Relaxed structures from a DFT study of these cases:
- the reaction Zn* + 2 F* → Zn vacancy + ZnF2(g) at a top Zn atom (originally bonded to 4 F and 1 O) on fluorinated wurtzite ZnO(10-10), with 11.9 F per nm²
- the reaction Zn* + 2 F* + CO(g) → Zn vacancy + ZnF2(CO)(g) at a top Zn atom (originally bonded to 4 F and 1 O) on fluorinated wurtzite ZnO(10-10), with 11.9 F per nm²
- a top Zn atom (originally bonded to 4 F and 1 O) carrying 1 CO on fluorinated wurtzite ZnO(10-10), with 11.9 F per nm²
- the reaction Zn* + CO(g) → Zn(CO)* at a top Zn atom (originally bonded to 4 F and 1 O) on fluorinated wurtzite ZnO(10-10), with 11.9 F per nm²
- the reaction Zn(CO)* + 2 F* → Zn vacancy + ZnF2(CO)(g) at a top Zn atom (originally bonded to 4 F and 1 O) on fluorinated wurtzite ZnO(10-10), with 11.9 F per nm²

They can include metastable forms and reference structures, such as a clean host or a free molecule. Learned potentials proposed many of the starting structures, and made any amorphous part.

A slab (F32O48Zn64), relaxed in r2SCAN+rVV10 with the first 72 atoms held:
144
Lattice="12.232 0 0 -5.4269 10.9622 0 0 0 32.5" pbc="T T F"
F 7.604 2.604 6
F 3.189 5.344 6
F -1.225 8.085 6
F 6.592 10.825 6
F 5.708 0.108 6.566
F 1.293 2.848 6.566
F 9.11 5.589 6.566
F 4.696 8.329 6.566
Zn 0.763 1.065 7.164
Zn 8.58 3.806 7.164
Zn 4.166 6.546 7.164
Zn -0.249 9.287 7.164
Zn 6.806 1.475 7.353
Zn 2.391 4.216 7.353
Zn -2.023 6.957 7.353
Zn 5.794 9.697 7.353
O 2.419 0.333 7.753
O 10.237 3.073 7.753
O 5.822 5.814 7.753
O 1.407 8.554 7.753
F 8.484 0.379 7.923
F 4.069 3.119 7.923
F -0.345 5.86 7.923
F 7.472 8.6 7.923
O 11.643 0.29 8.563
Zn 10.093 1.431 8.645
O 7.228 3.031 8.563
Zn 5.678 4.171 8.645
O 2.813 5.771 8.563
Zn 1.264 6.912 8.645
O -1.601 8.512 8.563
Zn -3.151 9.652 8.645
Zn 3.641 1.34 8.679
Zn -0.774 4.081 8.679
Zn 7.043 6.822 8.679
Zn 2.629 9.562 8.679
F 5.519 0.695 8.988
F 1.105 3.436 8.988
F 8.922 6.176 8.988
F 4.507 8.917 8.988
Zn 12.2 0.006 10.413
Zn 7.785 2.747 10.413
Zn 3.371 5.487 10.413
Zn -1.044 8.228 10.413
O 9.46 1.704 10.505
O 5.045 4.444 10.505
O 0.63 7.185 10.505
O -3.784 9.925 10.505
O 3.331 1.725 10.573
O -1.083 4.466 10.573
O 6.734 7.206 10.573
O 2.319 9.947 10.573
Zn 6.114 0.017 10.766
Zn 1.699 2.757 10.766
Zn -2.716 5.498 10.766
Zn 5.102 8.238 10.766
Zn 9.171 0.023 11.44
Zn 10.832 2.724 11.447
Zn 4.756 2.763 11.44
Zn 0.342 5.504 11.44
Zn 6.417 5.465 11.447
Zn -4.073 8.244 11.44
Zn 2.002 8.205 11.447
Zn -2.412 10.946 11.447
O 0.27 1.677 11.48
O 6.446 1.766 11.519
O 8.087 4.417 11.48
O 2.031 4.507 11.519
O -2.384 7.247 11.519
O 3.673 7.158 11.48
O -0.742 9.898 11.48
O 5.433 9.988 11.519
O 2.482 0.295 13.343
O 8.665 0.389 13.307
Zn 0.797 1.326 13.348
O 10.298 3.035 13.341
O 4.251 3.131 13.308
Zn 8.613 4.067 13.347
O 5.884 5.775 13.343
O -0.164 5.87 13.307
Zn 4.2 6.807 13.348
O 1.47 8.516 13.341
O 7.654 8.611 13.308
Zn -0.214 9.548 13.347
Zn 6.988 1.409 13.376
Zn 2.572 4.149 13.376
Zn -1.842 6.89 13.375
Zn 5.976 9.63 13.376
Zn -0.499 4.118 14.05
Zn 2.904 9.599 14.05
Zn 3.915 1.379 14.05
Zn 7.317 6.859 14.051
O 5.551 0.34 14.209
O 1.137 3.08 14.212
O 8.954 5.821 14.21
O 4.54 8.561 14.212
O 11.678 0.333 14.336
O 7.261 3.074 14.336
O 2.848 5.814 14.336
O -1.567 8.556 14.335
Zn 10 1.368 14.421
Zn 5.584 4.109 14.424
Zn 1.17 6.848 14.42
Zn -3.245 9.59 14.424
F 3.321 2.051 15.831
F -1.091 4.79 15.829
F 6.723 7.533 15.83
F 2.31 10.271 15.828
Zn 1.438 2.704 16.108
Zn 9.258 5.443 16.104
Zn 4.839 8.185 16.108
Zn 0.428 10.924 16.104
Zn 0.08 0.058 16.192
Zn 7.899 2.797 16.19
Zn 3.481 5.538 16.192
Zn -0.931 8.278 16.189
O 9.444 1.652 16.267
O 5.027 4.393 16.273
O 0.614 7.133 16.267
O -3.802 9.874 16.273
F 6.284 1.734 16.878
F 1.867 4.478 16.885
F -2.546 7.216 16.879
F 5.269 9.959 16.885
O 0.225 1.71 17.064
O 8.049 4.448 17.061
O 3.628 7.191 17.064
O -0.78 9.929 17.061
Zn 9.024 0.095 17.471
Zn 4.614 2.828 17.47
Zn 0.195 5.576 17.471
Zn 8.016 8.31 17.47
Zn 10.799 2.432 17.661
Zn 6.391 5.165 17.661
Zn 1.969 7.913 17.659
Zn -2.439 10.647 17.661
F 3.513 1.467 18.259
F -0.904 4.213 18.259
F 6.916 6.948 18.258
F 2.499 9.694 18.258
F 9.821 1.229 18.822
F 5.452 3.931 18.822
F 0.993 6.708 18.822
F -3.378 9.413 18.822

A slab (CF32O49Zn64), relaxed in r2SCAN+rVV10 with the first 72 atoms held:
146
Lattice="12.232 0 0 -5.4269 10.9622 0 0 0 32.5" pbc="T T F"
F 7.604 2.604 6
F 3.189 5.344 6
F -1.225 8.085 6
F 6.592 10.825 6
F 5.708 0.108 6.566
F 1.293 2.848 6.566
F 9.11 5.589 6.566
F 4.696 8.329 6.566
Zn 0.763 1.065 7.164
Zn 8.58 3.806 7.164
Zn 4.166 6.546 7.164
Zn -0.249 9.287 7.164
Zn 6.806 1.475 7.353
Zn 2.391 4.216 7.353
Zn -2.023 6.957 7.353
Zn 5.794 9.697 7.353
O 2.419 0.333 7.753
O 10.237 3.073 7.753
O 5.822 5.814 7.753
O 1.407 8.554 7.753
F 8.484 0.379 7.923
F 4.069 3.119 7.923
F -0.345 5.86 7.923
F 7.472 8.6 7.923
O 11.643 0.29 8.563
Zn 10.093 1.431 8.645
O 7.228 3.031 8.563
Zn 5.678 4.171 8.645
O 2.813 5.771 8.563
Zn 1.264 6.912 8.645
O -1.601 8.512 8.563
Zn -3.151 9.652 8.645
Zn 3.641 1.34 8.679
Zn -0.774 4.081 8.679
Zn 7.043 6.822 8.679
Zn 2.629 9.562 8.679
F 5.519 0.695 8.988
F 1.105 3.436 8.988
F 8.922 6.176 8.988
F 4.507 8.917 8.988
Zn 12.2 0.006 10.413
Zn 7.785 2.747 10.413
Zn 3.371 5.487 10.413
Zn -1.044 8.228 10.413
O 9.46 1.704 10.505
O 5.045 4.444 10.505
O 0.63 7.185 10.505
O -3.784 9.925 10.505
O 3.331 1.725 10.573
O -1.083 4.466 10.573
O 6.734 7.206 10.573
O 2.319 9.947 10.573
Zn 6.114 0.017 10.766
Zn 1.699 2.757 10.766
Zn -2.716 5.498 10.766
Zn 5.102 8.238 10.766
Zn 9.171 0.023 11.44
Zn 10.832 2.724 11.447
Zn 4.756 2.763 11.44
Zn 0.342 5.504 11.44
Zn 6.417 5.465 11.447
Zn -4.073 8.244 11.44
Zn 2.002 8.205 11.447
Zn -2.412 10.946 11.447
O 0.27 1.677 11.48
O 6.446 1.766 11.519
O 8.087 4.417 11.48
O 2.031 4.507 11.519
O -2.384 7.247 11.519
O 3.673 7.158 11.48
O -0.742 9.898 11.48
O 5.433 9.988 11.519
O 2.483 0.299 13.341
O 8.66 0.39 13.306
Zn 0.801 1.336 13.348
O 10.306 3.038 13.347
O 4.247 3.13 13.308
Zn 8.612 4.052 13.34
O 5.883 5.771 13.342
O -0.155 5.869 13.32
Zn 4.194 6.797 13.346
O 1.473 8.506 13.348
O 7.661 8.611 13.307
Zn -0.202 9.551 13.343
Zn 6.982 1.41 13.379
Zn 2.563 4.149 13.38
Zn -1.833 6.889 13.371
Zn 5.985 9.629 13.365
Zn 7.326 6.853 14.032
Zn 2.906 9.597 14.042
Zn 3.913 1.381 14.059
Zn -0.507 4.129 14.085
O 5.551 0.34 14.217
O 1.129 3.083 14.223
O 8.958 5.81 14.183
O 4.544 8.561 14.186
O 11.67 0.336 14.316
O 7.267 3.07 14.347
O 2.845 5.812 14.343
O -1.552 8.556 14.325
Zn 9.995 1.368 14.416
Zn 5.585 4.103 14.424
Zn -3.229 9.587 14.413
Zn 1.167 6.845 14.456
F 3.319 2.051 15.838
F 6.742 7.524 15.815
F 2.312 10.253 15.83
F -1.096 4.811 15.873
Zn 1.429 2.721 16.126
Zn 9.241 5.432 16.075
Zn 4.86 8.177 16.067
Zn 0.428 10.914 16.111
Zn 0.08 0.049 16.154
Zn 7.909 2.793 16.204
Zn 3.471 5.513 16.201
Zn -0.922 8.276 16.179
O 9.451 1.638 16.272
O 5.032 4.378 16.273
O 0.629 7.147 16.317
O -3.797 9.884 16.255
F -2.622 7.26 16.743
F 6.297 1.722 16.886
F 1.84 4.495 16.871
F 5.279 9.946 16.864
O 0.265 1.664 17.071
O 8.057 4.449 17.074
O 3.698 7.168 17.051
O -0.786 9.922 17.066
Zn 7.985 8.326 17.436
Zn 9.029 0.068 17.457
Zn 4.622 2.818 17.474
Zn 6.382 5.168 17.65
Zn 0.163 5.622 17.587
Zn 2.044 7.893 17.644
Zn -2.452 10.656 17.635
Zn 10.828 2.356 17.667
F 3.527 1.455 18.266
F -0.796 4.074 18.301
F 6.931 6.943 18.254
F 2.511 9.676 18.264
F 9.845 1.16 18.828
F 5.45 3.935 18.822
F -3.357 9.381 18.797
F 1.316 6.58 18.858
C -1.365 6.595 19.052
O -1.907 6.855 19.999

A slab (CF32O49Zn64), relaxed in r2SCAN+rVV10 with the first 72 atoms held:
146
Lattice="12.232 0 0 -5.4269 10.9622 0 0 0 32.5" pbc="T T F"
F 7.604 2.604 6
F 3.189 5.344 6
F -1.225 8.085 6
F 6.592 10.825 6
F 5.708 0.108 6.566
F 1.293 2.848 6.566
F 9.11 5.589 6.566
F 4.696 8.329 6.566
Zn 0.763 1.065 7.164
Zn 8.58 3.806 7.164
Zn 4.166 6.546 7.164
Zn -0.249 9.287 7.164
Zn 6.806 1.475 7.353
Zn 2.391 4.216 7.353
Zn -2.023 6.957 7.353
Zn 5.794 9.697 7.353
O 2.419 0.333 7.753
O 10.237 3.073 7.753
O 5.822 5.814 7.753
O 1.407 8.554 7.753
F 8.484 0.379 7.923
F 4.069 3.119 7.923
F -0.345 5.86 7.923
F 7.472 8.6 7.923
O 11.643 0.29 8.563
Zn 10.093 1.431 8.645
O 7.228 3.031 8.563
Zn 5.678 4.171 8.645
O 2.813 5.771 8.563
Zn 1.264 6.912 8.645
O -1.601 8.512 8.563
Zn -3.151 9.652 8.645
Zn 3.641 1.34 8.679
Zn -0.774 4.081 8.679
Zn 7.043 6.822 8.679
Zn 2.629 9.562 8.679
F 5.519 0.695 8.988
F 1.105 3.436 8.988
F 8.922 6.176 8.988
F 4.507 8.917 8.988
Zn 12.2 0.006 10.413
Zn 7.785 2.747 10.413
Zn 3.371 5.487 10.413
Zn -1.044 8.228 10.413
O 9.46 1.704 10.505
O 5.045 4.444 10.505
O 0.63 7.185 10.505
O -3.784 9.925 10.505
O 3.331 1.725 10.573
O -1.083 4.466 10.573
O 6.734 7.206 10.573
O 2.319 9.947 10.573
Zn 6.114 0.017 10.766
Zn 1.699 2.757 10.766
Zn -2.716 5.498 10.766
Zn 5.102 8.238 10.766
Zn 9.171 0.023 11.44
Zn 10.832 2.724 11.447
Zn 4.756 2.763 11.44
Zn 0.342 5.504 11.44
Zn 6.417 5.465 11.447
Zn -4.073 8.244 11.44
Zn 2.002 8.205 11.447
Zn -2.412 10.946 11.447
O 0.27 1.677 11.48
O 6.446 1.766 11.519
O 8.087 4.417 11.48
O 2.031 4.507 11.519
O -2.384 7.247 11.519
O 3.673 7.158 11.48
O -0.742 9.898 11.48
O 5.433 9.988 11.519
O 2.456 0.318 13.322
O 8.652 0.362 13.345
O 4.227 3.176 13.294
Zn 8.614 4.059 13.343
O 5.885 5.749 13.325
O -0.173 5.864 13.325
Zn 4.193 6.768 13.335
O 1.513 8.514 13.313
O 7.681 8.622 13.315
Zn -0.141 9.576 13.346
Zn 0.763 1.337 13.359
Zn 6.991 1.404 13.381
O 10.286 3.004 13.353
Zn 2.54 4.176 13.382
Zn -1.843 6.908 13.37
Zn 5.985 9.634 13.376
Zn 3.86 1.431 14.001
Zn 7.285 6.873 14.02
Zn -0.539 4.112 14.054
Zn 3.007 9.557 14.132
O 5.489 0.403 14.195
O 1.116 3.098 14.225
O 8.946 5.833 14.182
O 4.634 8.459 14.169
O 7.235 3.091 14.328
O -1.513 8.57 14.326
O 11.691 0.321 14.377
Zn 5.556 4.126 14.428
O 2.812 5.83 14.356
Zn 1.15 6.889 14.394
Zn -3.207 9.607 14.396
Zn 9.988 1.324 14.492
F 1.685 9.723 15.665
F 3.352 2.111 15.823
F -1.158 4.808 15.853
F 6.773 7.325 15.869
F 4.131 10.215 15.961
Zn 5.64 0.062 16.093
Zn 1.47 2.734 16.11
Zn 9.136 5.549 16.081
Zn 0.151 0.021 16.216
Zn 7.852 2.918 16.179
Zn 3.492 5.646 16.198
Zn -1.007 8.344 16.198
Zn 4.974 8.326 16.152
O 9.44 1.857 16.308
O 5.007 4.46 16.282
O 0.59 7.168 16.32
O -3.652 9.912 16.25
F 6.275 1.767 16.869
F 1.83 4.554 16.91
F -2.543 7.241 16.93
O 0.269 1.707 17.044
O 3.601 7.338 16.997
O 8.03 4.521 17.119
Zn 2.015 8.344 17.104
O -0.742 9.908 17.203
Zn 0.097 5.58 17.305
F 6.12 9.495 17.315
Zn 9.006 0.306 17.513
Zn 4.612 2.894 17.47
Zn 7.892 8.42 17.528
Zn 10.859 2.473 17.614
Zn 6.364 5.255 17.675
Zn -2.427 10.661 17.699
F 2.365 9.952 18.166
F 3.538 1.504 18.253
F -0.776 4.188 18.312
F 6.939 6.953 18.377
F 5.401 4.011 18.835
F 9.974 1.241 18.855
F -3.363 9.438 18.869
C -0.572 6.732 19.16
O -1.131 7.128 20.045

A slab (CF32O49Zn64), relaxed in r2SCAN+rVV10 with the first 72 atoms held:
146
Lattice="12.232 0 0 -5.4269 10.9622 0 0 0 32.5" pbc="T T F"
F 7.604 2.604 6
F 3.189 5.344 6
F -1.225 8.085 6
F 6.592 10.825 6
F 5.708 0.108 6.566
F 1.293 2.848 6.566
F 9.11 5.589 6.566
F 4.696 8.329 6.566
Zn 0.763 1.065 7.164
Zn 8.58 3.806 7.164
Zn 4.166 6.546 7.164
Zn -0.249 9.287 7.164
Zn 6.806 1.475 7.353
Zn 2.391 4.216 7.353
Zn -2.023 6.957 7.353
Zn 5.794 9.697 7.353
O 2.419 0.333 7.753
O 10.237 3.073 7.753
O 5.822 5.814 7.753
O 1.407 8.554 7.753
F 8.484 0.379 7.923
F 4.069 3.119 7.923
F -0.345 5.86 7.923
F 7.472 8.6 7.923
O 11.643 0.29 8.563
Zn 10.093 1.431 8.645
O 7.228 3.031 8.563
Zn 5.678 4.171 8.645
O 2.813 5.771 8.563
Zn 1.264 6.912 8.645
O -1.601 8.512 8.563
Zn -3.151 9.652 8.645
Zn 3.641 1.34 8.679
Zn -0.774 4.081 8.679
Zn 7.043 6.822 8.679
Zn 2.629 9.562 8.679
F 5.519 0.695 8.988
F 1.105 3.436 8.988
F 8.922 6.176 8.988
F 4.507 8.917 8.988
Zn 12.2 0.006 10.413
Zn 7.785 2.747 10.413
Zn 3.371 5.487 10.413
Zn -1.044 8.228 10.413
O 9.46 1.704 10.505
O 5.045 4.444 10.505
O 0.63 7.185 10.505
O -3.784 9.925 10.505
O 3.331 1.725 10.573
O -1.083 4.466 10.573
O 6.734 7.206 10.573
O 2.319 9.947 10.573
Zn 6.114 0.017 10.766
Zn 1.699 2.757 10.766
Zn -2.716 5.498 10.766
Zn 5.102 8.238 10.766
Zn 9.171 0.023 11.44
Zn 10.832 2.724 11.447
Zn 4.756 2.763 11.44
Zn 0.342 5.504 11.44
Zn 6.417 5.465 11.447
Zn -4.073 8.244 11.44
Zn 2.002 8.205 11.447
Zn -2.412 10.946 11.447
O 0.27 1.677 11.48
O 6.446 1.766 11.519
O 8.087 4.417 11.48
O 2.031 4.507 11.519
O -2.384 7.247 11.519
O 3.673 7.158 11.48
O -0.742 9.898 11.48
O 5.433 9.988 11.519
O 2.485 0.275 13.324
O 8.65 0.38 13.325
Zn 0.795 1.301 13.34
O 4.273 3.149 13.314
Zn 8.653 4.068 13.34
O -0.162 5.834 13.345
O 5.882 5.789 13.32
Zn 4.208 6.825 13.345
O 7.633 8.645 13.294
Zn -0.215 9.546 13.343
Zn 6.982 1.431 13.377
O 10.337 3.045 13.354
Zn 2.58 4.168 13.38
Zn -1.827 6.865 13.369
O 1.445 8.476 13.351
Zn 5.947 9.646 13.383
Zn 3.882 1.403 14.017
Zn 7.286 6.896 14.001
Zn 2.883 9.582 14.02
Zn -0.403 4.061 14.138
O 5.536 0.353 14.187
O 1.224 2.991 14.181
O 8.909 5.856 14.17
O 4.53 8.573 14.235
O 11.664 0.335 14.346
O 7.288 3.09 14.338
O 2.891 5.839 14.331
O -1.607 8.565 14.304
Zn 9.998 1.382 14.415
Zn 5.603 4.137 14.426
Zn -3.283 9.614 14.414
Zn 1.172 6.798 14.464
F -1.33 4.717 15.81
F 6.736 7.556 15.815
F 2.113 10.012 15.832
F 3.379 1.843 15.872
F 1.178 4.826 15.951
Zn 5.713 0.082 16.087
Zn 9.082 5.489 16.052
Zn 4.861 8.154 16.127
Zn 0.117 0.155 16.192
Zn 1.607 2.828 16.179
Zn 7.853 2.813 16.211
Zn 3.431 5.475 16.236
Zn -1.084 8.391 16.159
O 9.402 1.644 16.268
O 5.109 4.484 16.257
O -3.793 9.921 16.285
O 0.514 7.304 16.363
F 6.239 1.785 16.892
F -2.597 7.228 16.878
F 5.314 9.954 16.901
O 0.207 1.862 16.95
O 3.494 7.233 16.986
O 8.078 4.427 17.15
Zn 1.972 8.355 17.132
O -0.751 9.946 17.137
Zn 0.025 5.634 17.276
F 2.769 3.918 17.494
Zn 7.975 8.366 17.467
Zn 9.164 0.182 17.55
Zn 10.791 2.577 17.558
Zn 4.531 2.921 17.571
Zn 6.402 5.179 17.661
Zn -2.43 10.684 17.699
F 6.862 7.002 18.242
F -0.978 4.349 18.281
F 2.615 9.799 18.278
F 3.599 1.405 18.387
F 9.977 1.352 18.84
F -3.396 9.428 18.834
F 5.473 4.003 18.878
C 1.39 5.686 19.046
O 1.994 5.605 19.984

A slab (F30O48Zn63), relaxed in r2SCAN+rVV10 with the first 72 atoms held:
141
Lattice="12.232 0 0 -5.4269 10.9622 0 0 0 32.5" pbc="T T F"
F 7.604 2.604 6
F 3.189 5.344 6
F -1.225 8.085 6
F 6.592 10.825 6
F 5.708 0.108 6.566
F 1.293 2.848 6.566
F 9.11 5.589 6.566
F 4.696 8.329 6.566
Zn 0.763 1.065 7.164
Zn 8.58 3.806 7.164
Zn 4.166 6.546 7.164
Zn -0.249 9.287 7.164
Zn 6.806 1.475 7.353
Zn 2.391 4.216 7.353
Zn -2.023 6.957 7.353
Zn 5.794 9.697 7.353
O 2.419 0.333 7.753
O 10.237 3.073 7.753
O 5.822 5.814 7.753
O 1.407 8.554 7.753
F 8.484 0.379 7.923
F 4.069 3.119 7.923
F -0.345 5.86 7.923
F 7.472 8.6 7.923
O 11.643 0.29 8.563
Zn 10.093 1.431 8.645
O 7.228 3.031 8.563
Zn 5.678 4.171 8.645
O 2.813 5.771 8.563
Zn 1.264 6.912 8.645
O -1.601 8.512 8.563
Zn -3.151 9.652 8.645
Zn 3.641 1.34 8.679
Zn -0.774 4.081 8.679
Zn 7.043 6.822 8.679
Zn 2.629 9.562 8.679
F 5.519 0.695 8.988
F 1.105 3.436 8.988
F 8.922 6.176 8.988
F 4.507 8.917 8.988
Zn 12.2 0.006 10.413
Zn 7.785 2.747 10.413
Zn 3.371 5.487 10.413
Zn -1.044 8.228 10.413
O 9.46 1.704 10.505
O 5.045 4.444 10.505
O 0.63 7.185 10.505
O -3.784 9.925 10.505
O 3.331 1.725 10.573
O -1.083 4.466 10.573
O 6.734 7.206 10.573
O 2.319 9.947 10.573
Zn 6.114 0.017 10.766
Zn 1.699 2.757 10.766
Zn -2.716 5.498 10.766
Zn 5.102 8.238 10.766
Zn 9.171 0.023 11.44
Zn 10.832 2.724 11.447
Zn 4.756 2.763 11.44
Zn 0.342 5.504 11.44
Zn 6.417 5.465 11.447
Zn -4.073 8.244 11.44
Zn 2.002 8.205 11.447
Zn -2.412 10.946 11.447
O 0.27 1.677 11.48
O 6.446 1.766 11.519
O 8.087 4.417 11.48
O 2.031 4.507 11.519
O -2.384 7.247 11.519
O 3.673 7.158 11.48
O -0.742 9.898 11.48
O 5.433 9.988 11.519
O 2.463 0.304 13.326
O 8.619 0.351 13.286
O 10.306 3.031 13.337
O 4.235 3.148 13.302
Zn 8.626 4.064 13.342
O 5.9 5.81 13.329
O 1.462 8.505 13.309
O 7.667 8.612 13.309
Zn 0.802 1.369 13.363
Zn 6.972 1.411 13.373
Zn 2.554 4.17 13.39
O -0.179 5.821 13.369
Zn 4.202 6.821 13.354
Zn -1.83 6.901 13.379
Zn -0.216 9.534 13.35
Zn 5.994 9.634 13.368
Zn 3.91 1.383 14.008
Zn 7.354 6.854 14.043
Zn 2.885 9.572 14.05
O 5.542 0.337 14.192
Zn -0.532 4.097 14.176
O 8.988 5.801 14.243
O 4.551 8.58 14.213
O 11.68 0.346 14.327
Zn 9.977 1.328 14.321
O 1.143 3.106 14.275
O 7.243 3.093 14.296
O -1.58 8.564 14.343
Zn 5.572 4.14 14.392
O 2.868 5.821 14.367
Zn 1.178 6.849 14.43
Zn -3.243 9.611 14.429
F 3.334 1.885 15.819
F 6.791 7.563 15.822
F 2.196 10.108 15.854
Zn 5.743 0.015 16.093
O 9.257 1.547 16.111
F -1.33 4.221 16.072
Zn 9.231 5.425 16.134
Zn 4.942 8.227 16.099
Zn 0.108 0.113 16.185
Zn 1.523 2.767 16.181
Zn 7.764 2.796 16.167
O 5.133 4.469 16.241
Zn 3.55 5.608 16.227
O 0.721 7.371 16.208
Zn -0.931 8.286 16.217
O -3.805 9.914 16.277
F -2.559 7.212 16.839
F 6.166 1.777 16.861
F 5.281 10.027 16.896
O 0.173 1.808 17.007
F 2.519 4.133 17.105
O 8.123 4.359 17.148
O 3.691 7.282 17.066
O -0.81 9.945 17.106
Zn 10.657 2.445 17.21
Zn 2.059 8.246 17.183
Zn 9.019 0.15 17.483
Zn 4.428 2.971 17.459
Zn 8.047 8.333 17.469
Zn 6.448 5.123 17.679
Zn -2.451 10.702 17.681
F 6.992 6.92 18.24
F 3.413 1.529 18.285
F 2.571 9.751 18.307
F 9.777 1.502 18.664
F 5.367 3.996 18.817
F -3.409 9.457 18.832

A slab (F30O48Zn63), relaxed in r2SCAN+rVV10 with the first 72 atoms held:
141
Lattice="12.232 0 0 -5.4269 10.9622 0 0 0 32.5" pbc="T T F"
F 7.604 2.604 6
F 3.189 5.344 6
F -1.225 8.085 6
F 6.592 10.825 6
F 5.708 0.108 6.566
F 1.293 2.848 6.566
F 9.11 5.589 6.566
F 4.696 8.329 6.566
Zn 0.763 1.065 7.164
Zn 8.58 3.806 7.164
Zn 4.166 6.546 7.164
Zn -0.249 9.287 7.164
Zn 6.806 1.475 7.353
Zn 2.391 4.216 7.353
Zn -2.023 6.957 7.353
Zn 5.794 9.697 7.353
O 2.419 0.333 7.753
O 10.237 3.073 7.753
O 5.822 5.814 7.753
O 1.407 8.554 7.753
F 8.484 0.379 7.923
F 4.069 3.119 7.923
F -0.345 5.86 7.923
F 7.472 8.6 7.923
O 11.643 0.29 8.563
Zn 10.093 1.431 8.645
O 7.228 3.031 8.563
Zn 5.678 4.171 8.645
O 2.813 5.771 8.563
Zn 1.264 6.912 8.645
O -1.601 8.512 8.563
Zn -3.151 9.652 8.645
Zn 3.641 1.34 8.679
Zn -0.774 4.081 8.679
Zn 7.043 6.822 8.679
Zn 2.629 9.562 8.679
F 5.519 0.695 8.988
F 1.105 3.436 8.988
F 8.922 6.176 8.988
F 4.507 8.917 8.988
Zn 12.2 0.006 10.413
Zn 7.785 2.747 10.413
Zn 3.371 5.487 10.413
Zn -1.044 8.228 10.413
O 9.46 1.704 10.505
O 5.045 4.444 10.505
O 0.63 7.185 10.505
O -3.784 9.925 10.505
O 3.331 1.725 10.573
O -1.083 4.466 10.573
O 6.734 7.206 10.573
O 2.319 9.947 10.573
Zn 6.114 0.017 10.766
Zn 1.699 2.757 10.766
Zn -2.716 5.498 10.766
Zn 5.102 8.238 10.766
Zn 9.171 0.023 11.44
Zn 10.832 2.724 11.447
Zn 4.756 2.763 11.44
Zn 0.342 5.504 11.44
Zn 6.417 5.465 11.447
Zn -4.073 8.244 11.44
Zn 2.002 8.205 11.447
Zn -2.412 10.946 11.447
O 0.27 1.677 11.48
O 6.446 1.766 11.519
O 8.087 4.417 11.48
O 2.031 4.507 11.519
O -2.384 7.247 11.519
O 3.673 7.158 11.48
O -0.742 9.898 11.48
O 5.433 9.988 11.519
O 2.443 0.272 13.32
O 8.658 0.396 13.309
O 10.282 3.009 13.328
O 4.235 3.135 13.334
O -0.151 5.904 13.296
Zn 4.231 6.818 13.342
O 1.461 8.54 13.303
O 7.645 8.557 13.339
Zn -0.236 9.532 13.347
Zn 0.783 1.343 13.357
Zn 6.984 1.414 13.363
Zn 8.626 4.101 13.384
Zn 2.558 4.166 13.378
O 5.917 5.797 13.351
Zn -1.858 6.891 13.401
Zn 6.001 9.631 13.371
Zn 3.886 1.355 13.997
Zn -0.55 4.152 13.985
Zn 2.877 9.614 14.015
Zn 7.462 6.763 14.084
O 5.54 0.343 14.179
O 1.114 3.11 14.191
O 4.523 8.591 14.187
O 7.224 3.085 14.287
O 2.852 5.838 14.334
O 9.082 5.759 14.326
O 11.669 0.339 14.354
Zn 9.982 1.372 14.434
Zn 5.585 4.139 14.399
Zn 1.155 6.881 14.402
O -1.585 8.568 14.354
Zn -3.262 9.585 14.43
F 3.144 1.794 15.786
F 6.6 7.317 15.819
F -0.861 4.562 15.851
F 2.258 10.167 15.859
Zn 5.797 0.01 16.069
Zn 1.178 2.899 16.106
Zn 4.836 8.262 16.057
Zn 0.08 0.119 16.216
Zn 7.819 2.85 16.164
Zn 3.358 5.647 16.207
O 0.755 7.415 16.193
Zn -0.932 8.283 16.22
O 9.309 1.64 16.254
O 4.995 4.497 16.308
O -3.834 9.894 16.285
Zn 9.626 5.25 16.494
F 6.109 1.846 16.777
O 7.887 4.6 16.78
F -2.53 7.228 16.921
F 5.257 9.997 16.878
F 2.397 4.107 17.012
O 0.118 1.772 17.099
Zn 4.279 2.885 17.089
Zn 6.397 5.63 17.132
O 3.699 7.254 17.117
O -0.805 9.977 17.064
Zn 2.056 8.244 17.229
Zn 9.011 0.127 17.479
Zn -4.091 8.402 17.55
Zn -2.425 10.783 17.618
Zn 10.68 2.453 17.672
F -1.952 4.225 18.119
F 3.571 1.594 18.278
F 6.947 7.106 18.275
F 2.513 9.745 18.322
F 9.82 1.169 18.864
F -3.32 9.586 18.861
